Relaxed structures: amorphous SiO2/HfO2 with an oxide layer of 75% In and 25% Sc

Each slab has the added oxide between SiO2 below and HfO2 above. Learned potentials melted, quenched and relaxed it. DFT then relaxed only its middle, for up to 12 steps.

A slab (Hf24In6O108Sc2Si24), relaxed in r2SCAN:
164
Lattice="10.5 0 0 0 10.5 0 0 0 29" pbc="T T F"
O 8.882 0.385 5.067
O 0.942 1.291 5.16
O 3.593 0.827 5.294
O 0.524 9.231 5.289
O 6.196 0.616 5.379
O 0.556 6.672 5.521
Si 10.387 0.167 5.647
O 2.601 3.229 5.802
Si 7.65 1.052 5.913
Si 2.325 1.642 5.903
O 7.774 2.646 5.86
O 9.667 4.363 6.018
O 2.803 8.039 6.026
Si 1.197 8.036 6.142
O 5.389 7.23 6.209
Si 4.857 0.524 6.277
O 7.023 5.058 6.283
Si 8.195 3.984 6.639
O 4.294 5.002 6.614
Si 0.125 5.529 6.588
Si 5.708 5.776 6.87
Si 4.173 8.086 6.886
Si 2.924 4.26 7.017
O 4.696 9.592 6.979
O 1.544 5.079 7.248
O 10.269 0.291 7.257
O 7.701 0.554 7.465
O 2.305 1.253 7.506
O 4.858 1.587 7.535
O 9.619 6.216 7.681
O 0.794 8.129 7.739
O 8.339 3.732 8.236
O 8.791 8.791 8.161
Si 8.999 10.402 8.167
Si 3.509 1.893 8.413
O 3.242 3.494 8.422
O 3.883 7.493 8.38
Si 9.894 7.629 8.418
O 5.988 5.991 8.458
Si 5.013 6.927 9.421
O 9.336 0.285 9.672
O 3.814 1.26 9.835
Si 7.886 3.717 9.811
O 10.274 7.499 10.012
O 6.263 3.505 10.064
O 5.934 7.98 10.145
O 2.537 9.575 10.25
O 8.342 5.103 10.446
O 3.768 6.395 10.4
In 1.886 7.74 10.515
O 8.575 2.51 10.642
Si 3.235 0.306 11.021
Si 8.899 0.99 11.079
O 3.795 3.641 11.373
Si 5.415 3.719 11.424
In 7.264 8.678 11.448
O 1.269 5.715 11.454
In 9.734 5.982 11.542
O 7.677 0.108 11.659
O 2.156 1.276 11.719
O 5.533 5.301 11.915
Hf 3.201 5.389 11.986
O 10.135 0.912 12.103
O 4.403 10.428 12.079
O 8.236 7.06 12.543
O 2.524 7.721 12.535
O 5.894 2.803 12.668
Si 1.011 1.375 12.814
O 0.928 2.979 13.242
O 6.23 8.371 13.237
Hf 6.375 6.329 13.456
O 8.223 2.195 13.631
O 3.992 6.152 13.808
Si 6.951 3.133 13.858
O 7.346 4.685 13.896
In 5.092 9.966 13.879
Si 2.991 7.456 14.016
O 1.348 0.485 14.105
O 0.071 5.027 14.714
Si 0.757 3.522 14.763
O 3.7 8.653 14.865
O 1.728 7.178 15.035
O 6.303 2.718 15.324
Sc 8.118 8.421 15.341
In 8.549 1.333 15.378
O 2.225 3.943 15.377
O 6.44 6.838 15.44
O 6.51 10.136 15.41
O 9.386 9.99 15.472
O 10.446 2.419 15.632
Si 0.409 6.346 15.616
O 9.606 7.225 15.677
Sc 0.767 0.212 15.953
O 3.003 0.098 16.595
O 3.791 6.515 16.86
Hf 3.007 8.423 16.902
Hf 2.859 4.68 17.09
O 1.089 5.949 17.092
O 7.267 4.779 17.183
O 1.103 9.024 17.236
O 7.693 1.355 17.321
Hf 6.25 3.034 17.294
Hf 5.862 6.421 17.278
O 7.502 8.319 17.294
O 4.823 4.425 17.526
Hf 6.273 10.033 17.455
O 2.695 2.655 17.602
O 4.875 8.676 17.615
Si 3.373 1.19 17.706
O 5 1.286 17.733
O 0.541 1.07 17.786
O 9.286 9.932 18.689
O 9.505 6.309 18.786
O 9.706 3.192 18.866
In 8.272 4.71 18.977
Hf 1.085 2.562 19.09
O 2.082 4.659 19.086
O 2.504 8.027 19.055
Hf 8.501 8.108 19.102
O 2.704 0.794 19.17
Hf 8.724 1.316 19.165
Hf 0.995 6.582 19.157
O 6.745 6.553 19.236
Hf 0.84 9.898 19.16
O 6.958 2.853 19.314
O 6.869 9.923 19.385
O 10.491 8.187 19.881
O 0.083 1.11 20.15
O 4.361 2.842 20.505
O 4.324 6.317 20.523
O 4.389 9.826 20.572
O 7.826 1.146 20.999
O 1.928 2.845 21.04
O 7.78 4.673 21.002
O 7.802 8.093 21.004
Hf 3.462 1.058 21.146
Hf 3.383 4.58 21.068
O 1.845 6.318 21.052
Hf 3.408 8.108 21.06
O 1.934 9.806 21.091
Hf 6.304 2.848 21.355
Hf 6.303 6.352 21.355
Hf 6.304 9.849 21.358
O 5.414 1.099 21.98
O 9.889 2.839 22.011
O 5.415 4.6 21.973
O 9.888 6.345 22.014
O 5.413 8.099 21.982
O 9.888 9.843 22.023
Hf 8.826 1.097 22.728
Hf 8.828 4.598 22.715
Hf 8.826 8.098 22.723
O 2.466 1.095 22.901
Hf 1.14 2.844 22.948
O 2.468 4.599 22.899
Hf 1.141 6.346 22.95
O 2.47 8.098 22.911
Hf 1.141 9.843 22.953
O 7.612 2.847 23.074
O 7.61 6.341 23.07
O 7.609 9.843 23.081
O 0.1 1.098 23.797
O 0.101 4.593 23.788
O 0.099 8.092 23.795

A slab (Hf24In6O108Sc2Si24), relaxed in r2SCAN:
164
Lattice="10.5 0 0 0 10.5 0 0 0 29" pbc="T T F"
O 8.595 2.858 5.274
O 10.207 0.818 5.538
O 0.786 3.398 5.45
O 5.875 2.416 5.596
O 2.65 5.409 5.613
O 3.262 2.797 5.749
O 3.583 8.041 5.822
O 1.741 9.798 5.814
Si 10.053 2.413 5.876
O 4.184 0.282 6.035
Si 7.246 3.088 6.175
Si 2.167 3.931 6.154
O 9.866 8.601 6.233
Si 4.482 1.883 6.279
Si 0.245 10.005 6.349
O 5.073 6.066 6.386
Si 3.532 6.531 6.426
O 7.477 7.368 6.424
Si 3.209 9.513 6.41
O 7.181 4.684 6.458
Si 6.567 6.095 6.961
Si 8.673 8.107 7.257
O 10.048 2.59 7.486
O 7.49 2.323 7.584
O 2.063 4.099 7.788
O 4.572 2.184 7.869
O 2.935 6.519 7.947
O 0.291 10.341 7.939
O 3.147 9.309 8.012
O 8.343 9.506 8.051
Si 8.811 2.454 8.507
O 8.938 7.068 8.526
O 6.499 6.269 8.582
Si 2.335 5.307 8.859
Si 9.527 10.202 8.948
O 4.935 0.078 9.44
O 8.932 1.114 9.388
Si 4.681 1.707 9.433
O 4.697 7.908 9.444
Si 3.925 9.337 9.398
O 9.05 3.616 9.537
Si 7.819 6.752 9.612
O 3.811 5.223 9.721
O 1.176 5.576 9.9
Si 4.892 6.402 9.896
O 5.995 2.398 10.103
O 3.349 2.062 10.258
O 9.986 9.413 10.268
O 7.976 5.489 10.498
O 7.384 7.93 10.599
O 2.83 9.348 10.563
Si 8.72 4.168 11.01
O 5.561 6.363 11.322
Si 0.592 5.774 11.437
O 10.294 7.162 11.458
Si 6.393 2.379 11.696
O 10.092 4.55 11.751
Si 10.062 8.76 11.767
O 7.752 3.256 11.877
Si 6.749 7.327 12.037
Si 2.642 9.19 12.15
In 2.83 2.03 12.215
O 6.53 0.927 12.264
O 5.113 3.197 12.383
O 1.807 5.668 12.479
O 1.018 9.186 12.463
O 3.294 7.788 12.608
O 8.866 9.089 12.738
O 0.943 1.772 12.857
O 7.659 6.289 12.874
O 3.126 10.474 12.976
O 6.352 8.413 13.133
Si 2.907 6.431 13.414
O 4.198 5.46 13.526
Si 4.595 3.905 13.765
In 7.351 10.329 13.776
Sc 1.276 0.337 14.053
O 3.264 3.044 14.127
Hf 7.693 7.135 14.671
O 10.028 10.261 14.842
O 5.697 3.811 14.925
O 2.348 6.776 14.869
O 5.484 10.456 15.011
O 7.818 1.561 15.127
O 9.662 7.23 15.323
O 5.831 7.142 15.558
O 7.707 8.983 15.683
O 1.49 1.165 15.841
In 9.786 1.714 15.829
O 7.787 5.452 15.803
In 5.873 1.819 15.946
O 0.297 3.543 16.133
In 2.397 2.903 16.291
Sc 5.842 5.281 16.375
In 9.768 5.352 16.369
Hf 5.697 9.039 16.427
Hf 9.717 9.024 16.351
Hf 2.516 7.006 16.84
O 4.328 2.829 17.052
O 1.014 8.494 17.15
O 3.927 8.451 17.231
O 3.945 5.603 17.271
O 5.962 0.341 17.538
O 9.509 0.36 17.475
O 0.934 5.848 17.567
O 6.267 4.348 18.137
O 9.175 7.841 18.159
O 9.199 4.377 18.277
O 6.251 7.938 18.269
O 2.337 3.671 18.563
Hf 4.286 4.145 18.878
O 2.475 7.378 19.024
Hf 0.561 4.32 19.123
Hf 0.565 7.831 19.079
Hf 4.387 7.802 19.261
Hf 6.091 0.768 19.423
Hf 9.325 0.777 19.403
O 7.715 2.07 19.368
Hf 7.687 4.189 19.524
Hf 7.78 7.91 19.548
O 7.699 9.976 19.69
O 10.41 2.506 19.858
O 5.131 2.554 19.878
O 4.794 5.937 19.883
O 10.478 9.574 19.906
O 0.098 6.066 19.99
O 7.537 6.052 20.046
O 4.995 9.597 19.954
O 3.733 0.795 21.546
O 8.984 0.801 21.54
O 3.73 4.299 21.544
O 8.979 4.301 21.541
O 3.732 7.799 21.547
O 8.982 7.792 21.544
O 1.009 0.794 21.742
O 6.261 0.795 21.733
O 1.007 4.295 21.746
O 6.257 4.295 21.734
O 1.009 7.789 21.745
O 6.259 7.796 21.735
Hf 5.143 2.544 22.025
Hf 10.395 2.544 22.028
Hf 5.143 6.045 22.023
Hf 10.393 6.042 22.034
Hf 5.143 9.546 22.028
Hf 10.396 9.542 22.027
Hf 2.48 0.792 23.131
Hf 7.73 0.795 23.123
Hf 2.481 4.293 23.132
Hf 7.727 4.294 23.125
Hf 2.481 7.791 23.134
Hf 7.728 7.794 23.126
O 3.774 2.544 23.497
O 9.021 2.547 23.496
O 3.777 6.045 23.5
O 6.581 6.045 23.549
O 9.022 6.044 23.505
O 3.774 9.547 23.503
O 9.022 9.548 23.494
O 1.332 2.543 23.558
O 6.58 2.545 23.551
O 1.334 6.042 23.564
O 1.332 9.541 23.556
O 6.582 9.545 23.552

A slab (Hf24In6O108Sc2Si24), relaxed in r2SCAN:
164
Lattice="10.5 0 0 0 10.5 0 0 0 29" pbc="T T F"
O 8.186 3.61 5.248
O 2.804 2.815 5.267
O 5.684 2.677 5.414
O 4.209 0.537 5.477
O 9.304 6.249 5.504
O 7.726 0.898 5.632
O 0.268 4.088 5.588
O 0.856 7.983 5.689
Si 4.201 2.12 5.84
Si 7.235 2.443 5.922
Si 9.264 4.665 5.921
O 8.827 8.846 5.931
O 6.186 9.282 5.91
O 3.549 8.567 5.997
Si 1.425 3.113 6.158
Si 9.853 7.605 6.241
Si 4.667 9.713 6.298
Si 7.643 9.903 6.323
O 0.707 1.694 6.552
Si 2.077 8.446 6.673
O 1.689 9.894 7.277
O 4.124 2.274 7.445
O 7.365 2.613 7.545
O 1.978 3.761 7.544
O 8.797 4.752 7.476
Si 0.971 0.713 7.835
O 2.145 7.383 7.905
O 10.065 7.369 7.867
O 4.688 10.034 7.887
O 7.71 10.076 7.934
Si 2.926 2.761 8.412
Si 7.881 3.848 8.462
O 10.11 0.345 8.598
O 1.993 1.491 8.842
Si 0.854 7.152 8.87
Si 8.71 10.206 9.174
O 6.727 4.414 9.434
Si 4.587 9.61 9.452
O 0.837 5.73 9.561
O 3.484 3.643 9.674
O 5.09 8.056 9.653
O 8.77 3.374 9.812
O 0.842 8.359 9.922
O 8.143 0.929 10.047
O 3.113 9.669 10.08
O 5.506 0.247 10.155
O 8.631 8.957 10.206
Sc 10.316 1.981 10.802
Si 7.428 3.74 10.842
O 4.922 5.513 10.832
Si 1.682 9.417 10.824
O 1.006 3.585 10.935
Si 6.773 0.852 10.956
Si 5.332 7.1 10.958
O 0.905 0.265 11.066
Si 3.705 4.448 11.075
Si 0.882 5.148 11.085
O 6.548 2.419 11.274
O 6.85 7.454 11.402
O 2.515 5.691 11.604
Si 7.841 8.757 11.651
O 7.599 4.757 12.008
O 7.103 10.169 12.032
O 10.47 5.931 12.078
O 4.36 7.572 12.155
O 1.982 8.491 12.194
O 9.257 2.16 12.303
O 3.713 3.401 12.29
Si 2.871 7.17 12.618
O 8.681 8.264 12.916
In 8.691 6.076 13.041
Si 2.973 2.552 13.53
O 0.006 10.155 13.579
O 3.221 0.957 13.693
O 1.392 2.876 13.691
Sc 10.057 1.629 13.982
O 2.777 7.01 14.174
In 1.815 9.761 14.256
O 8.995 6.564 14.936
O 3.615 3.11 14.951
Hf 9.281 8.926 14.961
O 9.019 0.437 15.395
O 9.805 3.001 15.518
O 6.87 4.31 15.513
O 3.34 9.525 15.535
O 0.524 8.691 15.832
In 1.54 3.451 15.884
Hf 3.509 0.984 16.138
O 1.407 1.263 16.106
In 8.768 4.833 16.11
Hf 3.751 7.438 16.072
O 4.294 5.581 16.237
Hf 5.211 3.834 16.298
O 5.395 1.703 16.353
O 7.967 8.648 16.4
O 0.621 5.147 16.502
O 5.394 8.271 16.732
Hf 9.765 1.451 16.979
O 3.012 3.062 17.528
Si 6.782 8.545 17.485
O 2.688 7.394 17.698
O 8.012 1.891 17.842
O 4.016 0.254 17.908
In 0.717 8.599 17.92
O 8.451 4.861 18.184
O 9.966 10.305 18.153
O 10.362 3.029 18.272
O 5.494 3.448 18.331
Hf 5.848 1.365 18.39
O 10.187 6.887 18.412
O 6.822 9.958 18.39
Hf 0.383 4.965 18.459
O 7.058 7.37 18.564
Hf 3.688 3.597 19.383
O 2.127 5.083 19.373
Hf 8.528 3.127 19.513
Hf 8.584 6.764 19.589
Hf 8.498 10.494 19.647
Hf 3.24 6.956 19.663
O 1.794 8.684 19.697
In 3.234 10.174 19.695
O 7.077 1.62 20.012
O 4.296 1.678 19.997
O 4.506 5.328 20.077
O 4.464 8.48 20.113
O 9.196 8.629 20.121
O 9.661 1.573 20.182
O 9.632 4.985 20.207
O 3.18 3.361 21.764
O 8.431 3.369 21.767
O 3.185 6.867 21.763
O 8.433 6.865 21.769
O 3.183 10.372 21.768
O 8.435 10.366 21.768
O 0.459 3.367 21.964
O 5.709 3.364 21.961
O 0.461 6.865 21.957
O 5.711 6.867 21.965
O 0.461 10.366 21.965
O 5.713 10.366 21.959
Hf 4.598 5.115 22.247
Hf 4.599 8.617 22.249
Hf 4.594 1.615 22.252
Hf 9.847 1.615 22.252
Hf 9.845 5.116 22.252
Hf 9.847 8.615 22.252
Hf 1.933 6.864 23.347
Hf 1.932 3.364 23.351
Hf 7.18 3.365 23.352
Hf 7.184 6.865 23.355
Hf 1.933 10.365 23.353
Hf 7.182 10.365 23.351
O 3.226 1.617 23.727
O 8.474 1.618 23.723
O 3.227 5.115 23.717
O 8.476 5.117 23.727
O 3.227 8.617 23.719
O 8.477 8.615 23.725
O 0.784 1.616 23.779
O 6.033 1.615 23.778
O 0.786 5.118 23.777
O 6.035 5.115 23.776
O 0.786 8.613 23.778
O 6.036 8.619 23.779

A slab (Hf24In6O108Sc2Si24), relaxed in r2SCAN:
164
Lattice="10.5 0 0 0 10.5 0 0 0 29" pbc="T T F"
O 7.322 1.73 5.292
O 6.641 9.567 5.372
O 9.236 10.458 5.401
O 0.609 8.67 5.517
O 7.77 4.581 5.61
O 7.495 7.1 5.558
Si 7.697 0.242 5.844
O 1.306 0.767 5.761
O 10.034 6.24 5.823
O 2.22 6.694 6.018
O 4.83 7.526 5.96
Si 6.352 8.117 6.104
Si 0.179 10.134 6.055
O 3.028 2.708 6.231
Si 7.357 3.101 6.199
Si 8.454 5.959 6.2
O 4.219 4.967 6.32
Si 0.727 7.261 6.318
Si 3.73 6.478 6.584
O 5.844 3.1 6.816
Si 1.938 1.7 6.933
Si 4.263 3.494 6.987
O 8.655 2.882 7.127
O 7.672 0.173 7.479
O 0.671 2.4 7.734
O 6.643 8.289 7.687
O 0.143 10.117 7.686
O 8.443 6.073 7.833
O 0.541 7.594 7.918
O 2.887 0.908 8.019
O 3.634 6.554 8.182
Si 9.725 2.888 8.315
Si 7.491 9.409 8.488
O 3.903 3.24 8.579
Si 0.024 8.908 8.766
O 10.012 4.357 8.949
O 8.916 8.854 8.997
Si 3.658 1.736 9.181
Si 9.012 5.591 9.28
O 5.143 1.27 9.598
O 9.398 1.944 9.606
Si 3.528 6.627 9.804
O 6.688 9.748 9.829
O 7.782 5.144 10.241
O 9.877 6.613 10.161
O 0.752 8.845 10.199
O 4.415 5.417 10.346
O 1.992 6.467 10.338
O 2.642 1.51 10.397
O 4.087 7.972 10.511
Si 5.841 0.308 10.683
Si 0.693 7.277 10.822
Si 9.766 2.208 11.161
O 5.959 3.647 11.347
O 0.722 2.73 11.561
Si 7.42 4.309 11.585
Si 4.571 4.478 11.64
O 4.679 10.181 11.61
O 6.867 1.022 11.712
O 3.258 3.561 11.748
Si 2.289 2.29 11.761
O 8.691 3.25 11.798
Si 4.626 8.57 11.933
O 9.485 0.788 11.961
O 0.425 7.495 12.386
O 6.057 8.103 12.442
Si 8.008 0.692 12.795
In 10.198 9.282 12.917
O 4.673 5.251 13.019
O 2.468 1.414 13.077
O 7.431 4.947 13.07
O 3.562 8.445 13.181
O 8.177 9.653 13.279
O 8.026 1.731 14.008
In 4.03 1.185 14.305
Sc 8.44 3.764 14.333
Sc 6.593 8.554 14.312
O 2.436 6.418 14.396
O 0.728 9.959 14.448
Si 3.588 7.517 14.536
O 5.372 2.789 14.596
O 5.689 10.398 14.694
Hf 5.435 4.872 14.814
O 5.135 7.076 14.858
O 9.903 4.736 15.306
In 0.933 6.054 15.643
O 8.079 8.045 15.6
O 7.277 4.831 15.711
In 6.616 1.414 15.82
O 3.219 8.444 15.878
O 2.912 0.86 16.118
O 4.002 4.77 16.119
Hf 1.568 9.706 16.124
O 8.18 2.636 16.416
O 0.51 7.919 16.61
Hf 8.79 4.572 17.13
Hf 8.962 8.466 17.212
O 7.763 10.312 17.291
O 5.408 2.361 17.44
O 10.473 10.279 17.424
O 1.498 5.281 17.509
O 5.139 6.621 17.688
O 5.079 10.104 17.679
In 9.073 1.381 17.845
O 10.212 3.154 17.772
O 9.365 6.419 17.831
Hf 3.714 1.26 18.004
Hf 3.584 5.152 17.951
Hf 4.072 8.301 17.962
O 2.501 9.647 18.137
O 2.936 3.26 18.343
O 7.478 4.551 18.718
O 2.726 6.975 18.777
O 7.572 8.283 18.809
Hf 0.696 6.553 18.962
Hf 6.508 10.082 19.104
Hf 6.218 2.981 19.193
Hf 1.09 3.054 19.199
In 6.574 6.457 19.203
O 7.51 1.44 19.297
Hf 0.957 10.182 19.294
O 2.205 1.269 19.385
O 4.947 4.706 19.603
O 10.468 8.381 19.589
O 4.973 1.279 19.719
O 10.271 1.331 19.689
O 5.082 8.493 19.701
O 0.136 4.819 19.771
O 1.01 3.07 21.337
O 6.259 3.075 21.33
O 1.012 6.576 21.335
O 6.26 6.571 21.328
O 1.012 10.072 21.34
O 6.261 10.072 21.33
O 3.729 3.073 21.521
O 8.984 3.074 21.529
O 3.734 6.573 21.529
O 8.982 6.576 21.524
O 3.733 10.075 21.522
O 8.986 10.073 21.53
Hf 4.849 1.325 21.809
Hf 10.101 1.324 21.821
Hf 4.847 4.822 21.811
Hf 10.097 4.826 21.815
Hf 4.85 8.325 21.809
Hf 10.102 8.323 21.82
Hf 2.263 3.071 22.919
Hf 7.51 3.073 22.916
Hf 2.263 6.573 22.92
Hf 7.51 6.572 22.915
Hf 2.268 10.072 22.921
Hf 7.513 10.071 22.916
O 0.969 1.324 23.297
O 3.413 1.323 23.338
O 6.217 1.326 23.283
O 8.658 1.323 23.342
O 0.966 4.827 23.288
O 3.408 4.819 23.34
O 6.213 4.824 23.287
O 8.656 4.825 23.339
O 0.971 8.322 23.295
O 3.414 8.326 23.339
O 6.218 8.324 23.284
O 8.659 8.321 23.343

A slab (Hf24In6O108Sc2Si24), relaxed in r2SCAN:
164
Lattice="10.5 0 0 0 10.5 0 0 0 29" pbc="T T F"
O 9.89 1.242 5.231
O 2.17 0.05 5.272
O 4.675 0.869 5.297
O 7.197 1.579 5.474
O 4.207 8.718 5.634
O 5.341 3.475 5.752
Si 0.76 0.581 5.925
Si 3.661 10.243 5.902
Si 5.706 1.906 6.017
O 4.379 6.017 6.011
O 2.787 3.875 6.114
Si 8.631 1.666 6.224
Si 4.265 4.461 6.466
Si 4.683 7.5 6.624
O 0.191 9.733 6.631
O 1.183 1.843 6.85
O 8.65 3.185 6.814
O 0.354 4.46 6.782
O 6.298 7.531 6.886
Si 1.56 3.396 7.061
O 8.454 5.859 7.188
Si 9.352 4.511 7.417
O 8.646 0.603 7.467
O 3.704 10.429 7.527
O 5.608 1.663 7.634
Si 7.62 7.162 7.773
O 8.622 8.437 7.77
Si 9.533 9.768 7.774
O 3.813 7.754 7.98
O 4.452 4.374 8.091
Si 4.726 0.668 8.557
O 2.054 3.38 8.606
O 9.582 4.357 9.014
O 7.027 6.701 9.147
O 5.746 10.099 9.242
O 10.171 9.648 9.262
Si 3.253 7.66 9.48
O 3.728 1.379 9.583
O 10.184 6.854 9.58
Si 4.295 4.929 9.659
O 1.824 8.343 9.694
O 3.152 6.079 9.766
Si 2.733 2.619 9.856
Si 0.245 8.323 10.017
Si 9.638 5.453 10.221
O 4.238 8.4 10.55
O 3.703 3.713 10.557
O 5.536 5.455 10.567
Si 5.644 9.261 10.637
Si 6.829 6.476 10.784
O 1.588 2.113 10.877
O 8.27 5.72 11.037
O 6.756 8.149 11.05
O 0.124 4.868 11.373
O 10.409 8.448 11.595
O 5.495 10.361 11.803
Si 1.721 2.02 12.48
O 6.576 6.322 12.708
O 3.2 1.52 12.88
Si 0.271 4.593 12.95
O 0.527 1.043 12.999
In 4.142 9.677 13.096
O 1.462 3.49 13.153
O 2.339 8.92 13.171
Hf 0.577 8.26 13.398
O 1.031 5.993 13.509
O 6.124 3.377 13.602
O 9.456 4.237 13.783
In 5.248 5.267 13.914
O 8.514 1.083 13.954
O 6.071 8.809 13.998
Sc 4.507 2.304 14.171
O 3.567 6.399 14.211
Hf 7.338 7.343 14.213
Si 10.079 0.755 14.262
O 9.307 7.398 14.409
In 7.954 3.143 14.659
O 10.327 9.71 14.695
O 4.701 0.389 14.776
Si 2.092 6.27 14.781
In 6.894 10.487 14.879
O 1.32 7.562 15.367
O 10.476 1.705 15.521
O 4.438 4.046 15.457
O 6.66 6.043 15.543
O 2.78 2.265 15.568
O 6.765 1.756 15.896
O 1.979 5.039 15.922
O 7.808 9.058 16.105
Si 3.027 3.734 16.153
Sc 9.872 8.103 16.196
In 3.672 0.479 16.555
O 7.956 3.787 16.773
Si 0.366 1.504 17.07
O 1.741 0.604 17.348
Hf 7.181 5.484 17.523
O 8.411 7.172 17.507
O 4.991 9.59 17.536
O 9.818 0.429 17.749
O 0.288 3.003 17.718
O 4.791 1.768 17.803
O 2.972 3.852 17.771
O 0.375 7.013 17.796
O 3.069 7.195 17.787
Hf 6.806 2.302 17.854
Hf 6.913 8.758 17.948
Hf 1.981 5.7 18.185
O 5.915 6.951 18.331
O 7.089 0.284 18.549
O 5.912 4.115 18.452
O 8.581 5.267 19.171
O 8.359 2.297 19.284
Hf 9.629 7.126 19.312
Hf 4.234 7.483 19.348
In 1.716 0.107 19.431
Hf 4.87 0.221 19.399
Hf 4.196 3.349 19.399
Hf 9.84 3.603 19.391
O 8.418 8.811 19.388
Hf 9.002 0.288 19.549
O 3.498 5.468 19.646
O 3.308 9.306 19.578
O 3.201 1.621 19.74
O 0.619 5.361 19.821
O 0.388 9.037 19.934
O 0.307 1.723 19.991
O 5.782 2.015 20.008
O 5.793 8.919 19.962
O 4.541 0.166 21.563
O 9.791 0.164 21.557
O 4.55 3.66 21.562
O 9.801 3.653 21.558
O 4.543 7.169 21.566
O 9.795 7.163 21.559
O 1.819 0.164 21.757
O 7.069 0.162 21.759
O 1.828 3.661 21.75
O 7.078 3.661 21.75
O 1.821 7.163 21.758
O 7.07 7.164 21.76
Hf 0.706 1.913 22.043
Hf 5.956 1.913 22.046
Hf 0.712 5.409 22.041
Hf 5.961 5.41 22.047
Hf 0.706 8.914 22.043
Hf 5.954 8.915 22.051
Hf 3.29 0.164 23.147
Hf 8.542 0.162 23.143
Hf 3.294 3.661 23.145
Hf 8.545 3.658 23.142
Hf 3.292 7.163 23.148
Hf 8.544 7.161 23.144
O 4.585 1.914 23.52
O 9.835 1.908 23.516
O 4.588 5.412 23.516
O 9.839 5.407 23.51
O 4.583 8.918 23.523
O 9.835 8.913 23.514
O 2.142 1.917 23.572
O 7.394 1.914 23.571
O 2.148 5.41 23.571
O 7.4 5.409 23.571
O 2.143 8.914 23.571
O 7.395 8.912 23.574

A slab (Hf24In6O108Sc2Si24), relaxed in r2SCAN:
164
Lattice="10.5 0 0 0 10.5 0 0 0 29" pbc="T T F"
O 2.688 8.373 5.265
O 5.634 8.903 5.305
O 8.114 7.74 5.362
O 8.917 5.226 5.597
O 0.233 7.231 5.587
O 9.83 2.774 5.81
O 2.514 5.866 5.935
O 7.098 3.295 6.014
Si 9.237 6.753 6.025
Si 4.132 8.754 5.967
O 1.936 1.716 6.085
Si 1.753 7.309 6.112
Si 7.04 8.724 6.109
O 4.581 2.198 6.275
Si 8.638 3.799 6.311
O 4.945 4.82 6.256
O 7.721 10.191 6.328
Si 0.407 1.832 6.637
O 3.812 10.216 6.575
O 10.269 0.332 6.681
Si 5.612 3.394 6.679
Si 3.354 1.25 6.786
Si 3.883 5.871 6.83
O 4.424 7.41 6.855
Si 8.854 0.055 7.441
O 9.16 6.843 7.648
O 6.888 8.104 7.631
O 1.863 7.658 7.732
O 8.757 3.938 7.938
O 0.353 2.418 8.175
O 8.46 1.379 8.291
O 5.71 3.415 8.283
O 3.043 1.366 8.355
O 3.432 5.638 8.385
Si 8.254 7.881 8.502
O 9.001 9.326 8.485
Si 9.342 2.672 8.769
Si 2.546 6.866 9.01
Si 5.264 4.015 9.735
O 3.674 7.758 9.771
Si 3.434 1.739 9.885
O 3.804 3.327 10.016
O 8.066 7.394 10.03
O 5.286 5.605 10.079
O 1.483 6.268 10.075
O 9.353 2.985 10.312
O 4.652 0.988 10.694
O 2.103 1.329 10.667
O 6.396 3.464 10.748
Si 4.637 6.928 10.778
O 0.071 10.319 11.091
O 5.832 7.903 11.225
Si 7.419 8.06 11.371
O 7.965 9.587 11.459
Si 1.483 0.306 11.745
Si 9.373 2.889 11.895
In 1.718 5.416 11.88
O 3.707 6.498 12.066
Si 9.276 10.324 12.07
Si 5.007 0.913 12.297
O 2.346 9.575 12.304
O 9.038 1.394 12.364
Si 6.539 3.422 12.357
O 0.07 3.832 12.448
O 8.151 3.712 12.641
O 6.227 1.879 12.725
O 7.827 7.262 12.736
O 2.747 3.9 12.765
O 5.159 9.925 12.834
O 1.229 1.418 12.975
O 3.735 1.435 13.239
O 5.764 4.498 13.194
O 9.749 9.587 13.387
Si 2.465 2.476 13.452
O 0.637 6.381 13.469
Sc 9.638 4.915 13.918
In 4.444 5.816 13.894
Hf 3.583 9.44 13.986
Si 7.56 7.114 14.35
Hf 0.258 8.249 14.409
O 7.838 5.483 14.596
O 3.475 7.638 14.814
O 6.034 7.235 14.884
O 1.663 9.673 14.89
O 2.129 2.603 15.028
O 8.798 7.83 15.114
In 0.939 1.043 15.436
O 3.374 4.995 15.424
O 4.753 9.837 15.633
O 10.135 4.548 15.741
In 1.487 5.585 15.941
O 9.552 0.898 16.093
O 5.452 3.532 16.08
O 0.586 7.445 16.211
Hf 6.995 4.652 16.26
Hf 4.557 7.808 16.696
O 5.601 5.936 17.144
In 4.476 0.662 17.162
O 7.925 3.22 17.334
Hf 4.069 4.385 17.286
O 8.102 5.957 17.534
O 1.432 0.801 17.636
O 3.593 2.435 17.609
O 1.728 4.296 17.615
O 3.168 6.47 17.563
In 9.488 7.716 17.646
O 8.289 9.536 17.648
O 3.51 9.296 17.695
Sc 9.718 4.304 17.913
Hf 9.785 0.582 17.962
O 5.86 8.078 18.394
O 6.03 0.859 18.523
O 0.102 6.097 18.51
O 0.212 9.278 18.461
O 10.434 2.545 18.574
Hf 1.965 2.526 18.839
O 5.778 4.247 18.867
Hf 6.778 6.191 19.037
Hf 2.092 9.639 19.011
Hf 7.037 2.73 19.124
Hf 1.96 6.014 19.14
Hf 7.049 9.611 19.128
O 8.335 0.899 19.526
O 3.03 4.314 19.588
O 8.279 4.338 19.604
O 8.085 7.755 19.605
O 2.905 0.866 19.65
O 2.608 7.819 19.685
O 4.754 2.599 21.201
O 10.005 2.591 21.203
O 4.76 6.091 21.201
O 10.009 6.094 21.2
O 4.759 9.589 21.204
O 10.008 9.591 21.203
O 2.229 2.592 21.398
O 7.479 2.593 21.397
O 2.235 6.094 21.393
O 7.484 6.094 21.4
O 2.232 9.593 21.398
O 7.482 9.591 21.395
Hf 3.345 0.843 21.687
Hf 8.597 0.843 21.687
Hf 3.348 4.343 21.685
Hf 8.596 4.343 21.686
Hf 3.352 7.844 21.687
Hf 8.601 7.843 21.688
Hf 0.759 2.591 22.787
Hf 6.009 2.593 22.785
Hf 0.766 6.092 22.782
Hf 6.013 6.092 22.787
Hf 0.763 9.59 22.787
Hf 6.016 9.591 22.785
O 1.909 0.841 23.214
O 4.719 0.848 23.156
O 7.159 0.841 23.21
O 9.968 0.843 23.16
O 1.91 4.343 23.208
O 4.716 4.346 23.161
O 7.158 4.341 23.211
O 9.969 4.346 23.157
O 1.916 7.841 23.21
O 4.724 7.842 23.161
O 7.165 7.844 23.212
O 9.975 7.844 23.16
